Relaxed crystal structures

TiNb3N4 (Pm-3m), relaxed in r2SCAN:
{"group": "Pm-3m", "cell": {"a": 4.373}, "sites": [["Ti", "1a", 0, 0, 0], ["Nb", "3c", 0, 0.5, 0.5], ["N", "1b", 0.5, 0.5, 0.5], ["N", "3d", 0.5, 0, 0]]}

Ti3NbIr2 (Cmmm), relaxed in r2SCAN:
{"group": "Cmmm", "cell": {"a": 4.464, "b": 13.468, "c": 3.065}, "sites": [["Ti", "2a", 0, 0, 0], ["Ti", "4i", 0, 0.3316, 0], ["Nb", "2c", 0.5, 0, 0.5], ["Ir", "4j", 0, 0.1685, 0.5]]}

Ti3NbIr2 (P4mm), relaxed in r2SCAN:
{"group": "P4mm", "cell": {"a": 3.069, "c": 9.973}, "sites": [["Ir", "1a", 0, 0, 0], ["Ti", "1b", 0.5, 0.5, 0.1597], ["Ti", "1a", 0, 0, 0.3268], ["Ir", "1b", 0.5, 0.5, 0.4889], ["Ti", "1a", 0, 0, 0.6442], ["Nb", "1b", 0.5, 0.5, 0.8273]]}

Ti2NbBi (P4/mmm), relaxed in r2SCAN:
{"group": "P4/mmm", "cell": {"a": 3.524, "c": 6.101}, "sites": [["Ti", "2g", 0, 0, 0.2335], ["Nb", "1c", 0.5, 0.5, 0], ["Bi", "1d", 0.5, 0.5, 0.5]]}

Ti2NbBi (P42/mmc), relaxed in r2SCAN:
{"group": "P4_2/mmc", "cell": {"a": 5.327, "c": 5.322}, "sites": [["Bi", "2c", 0, 0.5, 0], ["Nb", "2e", 0, 0, 0.25], ["Ti", "4k", 0.248, 0.5, 0.5]]}

Ti2NbBi (P42/mmc), relaxed in PBEsol:
{"group": "P4_2/mmc", "cell": {"a": 5.271, "c": 5.256}, "sites": [["Bi", "2c", 0, 0.5, 0], ["Nb", "2e", 0, 0, 0.25], ["Ti", "4k", 0.2515, 0.5, 0.5]]}

Ti2NbGe2 (P4/mbm), relaxed in r2SCAN:
{"group": "P4/mbm", "cell": {"a": 6.821, "c": 3.471}, "sites": [["Ti", "4g", 0.1709, 0.6709, 0], ["Nb", "2b", 0, 0, 0.5], ["Ge", "4h", 0.3694, 0.8694, 0.5]]}

TiNbCu (P4/nmm), relaxed in r2SCAN:
{"group": "P4/nmm", "origin": 2, "cell": {"a": 3.21, "c": 8.986}, "sites": [["Ti", "2c", 0.25, 0.25, 0.2258], ["Nb", "2c", 0.25, 0.25, 0.5896], ["Cu", "2c", 0.25, 0.25, 0.9302]]}

Ti2NbSn (P42/mmc), relaxed in r2SCAN:
{"group": "P4_2/mmc", "cell": {"a": 5.311, "c": 5.191}, "sites": [["Sn", "2c", 0, 0.5, 0], ["Nb", "2e", 0, 0, 0.25], ["Ti", "4k", 0.2518, 0.5, 0.5]]}
